Relaxed structures from a DFT study of atomic N adsorbed on Si(110), with one H on each top Si atom

They can include metastable forms and reference structures, such as a clean host or a free molecule. Learned potentials proposed many of the starting structures, and made any amorphous part.

A slab (H24NSi60, net moment 1 μB), relaxed in r2SCAN+rVV10 with the first 24 atoms held:
85
Lattice="11.531 0 0 0 10.8715 0 0 0 27" pbc="T T F"
H 0 0.874 5
H 3.844 0.874 5
H 7.687 0.874 5
H 1.922 3.203 5
H 5.766 3.203 5
H 9.609 3.203 5
H 0 6.309 5
H 3.844 6.309 5
H 7.687 6.309 5
H 1.922 8.639 5
H 5.766 8.639 5
H 9.609 8.639 5
Si 0 0 6.214
Si 3.844 0 6.214
Si 7.687 0 6.214
Si 1.922 4.077 6.214
Si 5.766 4.077 6.214
Si 9.609 4.077 6.214
Si 0 5.436 6.214
Si 3.844 5.436 6.214
Si 7.687 5.436 6.214
Si 1.922 9.513 6.214
Si 5.766 9.513 6.214
Si 9.609 9.513 6.214
Si 3.846 1.366 8.116
Si 7.699 1.366 8.127
Si 11.516 1.371 8.124
Si 1.922 2.72 8.133
Si 5.767 2.722 8.134
Si 9.608 2.735 8.129
Si 3.843 6.792 8.141
Si 7.69 6.784 8.134
Si 11.529 6.785 8.134
Si 1.912 8.144 8.115
Si 5.775 8.142 8.12
Si 9.609 8.147 8.134
Si 7.716 0.005 10.043
Si 11.495 0.012 10.038
Si 1.883 9.547 9.988
Si 5.799 9.529 10.009
Si 3.847 10.828 9.986
Si 1.927 4.074 10.062
Si 5.761 4.077 10.063
Si 9.612 4.087 10.055
Si 0.009 5.436 10.066
Si 3.843 5.442 10.079
Si 7.682 5.434 10.066
Si 9.609 9.466 10.083
Si 3.848 1.277 11.894
Si 1.951 2.647 11.932
Si 5.737 2.659 11.937
Si 3.839 6.963 11.888
Si 1.887 8.236 11.906
Si 5.807 8.22 11.945
Si 7.706 1.369 11.961
Si 11.516 1.357 11.969
Si 9.613 2.743 11.98
Si 0.058 6.755 12.017
Si 7.644 6.751 12.018
Si 9.615 8.077 12.023
Si 7.721 0.017 13.873
Si 2.184 3.811 13.944
Si 9.61 4.108 13.896
Si 0.223 5.328 13.913
Si 7.486 5.329 13.914
Si 1.918 9.543 13.857
Si 9.613 9.503 13.891
Si 5.798 9.565 13.874
Si 3.851 10.862 13.855
Si 11.52 10.866 13.882
Si 5.509 3.83 13.951
Si 3.64 6.157 14.046
N 3.844 4.438 14.142
H 3.84 0.911 15.033
H 4.49 6.86 15.05
H 1.916 8.626 15.04
H 7.745 0.888 15.087
H 11.502 0.867 15.095
H 1.899 2.9 15.089
H 5.795 2.904 15.084
H 9.611 3.188 15.076
H 0.194 6.195 15.131
H 7.504 6.217 15.118
H 5.837 8.697 15.086
H 9.602 8.669 15.133

A slab (H24NSi60, net moment 1 μB), relaxed in r2SCAN+rVV10 with the first 24 atoms held:
85
Lattice="11.531 0 0 0 10.8715 0 0 0 27" pbc="T T F"
H 0 0.874 5
H 3.844 0.874 5
H 7.687 0.874 5
H 1.922 3.203 5
H 5.766 3.203 5
H 9.609 3.203 5
H 0 6.309 5
H 3.844 6.309 5
H 7.687 6.309 5
H 1.922 8.639 5
H 5.766 8.639 5
H 9.609 8.639 5
Si 0 0 6.214
Si 3.844 0 6.214
Si 7.687 0 6.214
Si 1.922 4.077 6.214
Si 5.766 4.077 6.214
Si 9.609 4.077 6.214
Si 0 5.436 6.214
Si 3.844 5.436 6.214
Si 7.687 5.436 6.214
Si 1.922 9.513 6.214
Si 5.766 9.513 6.214
Si 9.609 9.513 6.214
Si 7.681 1.348 8.12
Si 11.521 1.34 8.14
Si 1.911 2.706 8.137
Si 5.755 2.705 8.078
Si 9.603 2.701 8.116
Si 0.03 6.792 8.13
Si 3.831 6.791 8.139
Si 7.688 6.832 8.103
Si 9.637 8.126 8.098
Si 5.738 8.174 8.15
Si 3.837 1.352 8.182
Si 1.941 8.191 8.162
Si 5.781 4.154 9.899
Si 9.592 4.065 10.023
Si 11.511 5.42 10.043
Si 7.699 5.468 9.996
Si 9.621 9.424 10.031
Si 7.728 10.773 9.975
Si 1.895 4.043 10.073
Si 3.803 5.42 10.062
Si 5.732 9.532 10.09
Si 1.967 9.567 10.103
Si 11.52 10.832 10.054
Si 3.902 0.166 10.256
Si 5.944 2.458 11.419
Si 7.814 1.237 11.861
Si 9.617 2.69 11.932
Si 11.483 1.304 11.976
Si 1.781 2.739 12.039
Si 7.564 6.702 11.982
Si 3.756 6.771 11.988
Si 11.434 6.768 11.966
Si 1.833 8.126 11.965
Si 5.687 8.121 11.98
Si 9.495 8.09 11.982
Si 3.683 1.443 12.364
N 4.949 2.589 12.825
Si 7.353 5.111 13.738
Si 7.588 10.865 13.833
Si 9.423 4.004 13.855
Si 1.685 4.13 13.935
Si 3.626 5.446 13.926
Si 11.287 5.439 13.897
Si 1.77 9.394 13.934
Si 5.688 9.486 13.893
Si 9.491 9.492 13.874
Si 11.431 10.81 13.889
Si 5.324 3.84 13.977
Si 3.688 10.71 14.073
H 7.6 0.926 15
H 7.192 5.9 15.005
H 11.433 0.81 15.104
H 9.487 3.118 15.057
H 1.731 3.245 15.141
H 3.684 6.33 15.129
H 11.243 6.332 15.094
H 1.668 8.474 15.108
H 5.819 8.617 15.103
H 9.468 8.63 15.096
H 5.428 3.257 15.348
H 3.712 0.598 15.362

A slab (H24NSi60, net moment 1 μB), relaxed in r2SCAN+rVV10 with the first 24 atoms held:
85
Lattice="11.531 0 0 0 10.8715 0 0 0 27" pbc="T T F"
H 0 0.874 5
H 3.844 0.874 5
H 7.687 0.874 5
H 1.922 3.203 5
H 5.766 3.203 5
H 9.609 3.203 5
H 0 6.309 5
H 3.844 6.309 5
H 7.687 6.309 5
H 1.922 8.639 5
H 5.766 8.639 5
H 9.609 8.639 5
Si 0 0 6.214
Si 3.844 0 6.214
Si 7.687 0 6.214
Si 1.922 4.077 6.214
Si 5.766 4.077 6.214
Si 9.609 4.077 6.214
Si 0 5.436 6.214
Si 3.844 5.436 6.214
Si 7.687 5.436 6.214
Si 1.922 9.513 6.214
Si 5.766 9.513 6.214
Si 9.609 9.513 6.214
Si 0.004 1.351 8.129
Si 7.685 1.352 8.128
Si 1.924 2.708 8.116
Si 5.764 2.709 8.122
Si 9.61 2.702 8.118
Si 3.846 6.804 8.12
Si 7.693 6.803 8.123
Si 11.524 6.81 8.118
Si 1.926 8.162 8.14
Si 5.764 8.161 8.132
Si 9.607 8.164 8.123
Si 3.845 1.343 8.168
Si 9.611 4.039 10.042
Si 1.9 4.122 9.982
Si 5.781 4.097 10.011
Si 3.848 5.436 10.023
Si 7.712 5.426 10.025
Si 11.498 5.439 10.018
Si 9.609 9.512 10.048
Si 7.684 10.865 10.047
Si 3.84 0.004 10.141
Si 1.923 9.507 10.077
Si 5.762 9.512 10.06
Si 0.004 10.864 10.051
Si 1.894 2.794 11.884
Si 5.8 2.767 11.93
Si 3.845 6.773 11.949
Si 11.51 6.768 11.95
Si 5.782 8.105 11.937
Si 0.039 1.338 11.975
Si 7.673 1.345 11.967
Si 3.838 1.5 11.999
Si 9.621 2.67 11.969
Si 7.708 6.765 11.95
Si 1.907 8.105 11.966
Si 9.608 8.153 11.966
N 3.673 0.935 13.647
Si 1.909 4.112 13.833
Si 9.603 4.042 13.868
Si 5.776 4.089 13.87
Si 3.85 5.425 13.867
Si 7.705 5.413 13.873
Si 11.497 5.411 13.869
Si 5.864 9.314 13.942
Si 9.608 9.535 13.871
Si 0.048 10.821 13.887
Si 7.654 10.843 13.878
Si 1.796 9.238 14.023
H 3.029 1.547 14.142
Si 3.826 10.296 14.479
H 1.914 3.183 15.012
H 1.416 8.219 15.045
H 6.152 8.313 15.013
H 0.055 0.821 15.103
H 7.638 0.833 15.099
H 5.773 3.189 15.063
H 9.605 3.179 15.088
H 3.839 6.311 15.072
H 7.751 6.286 15.084
H 11.466 6.273 15.088
H 9.605 8.659 15.083
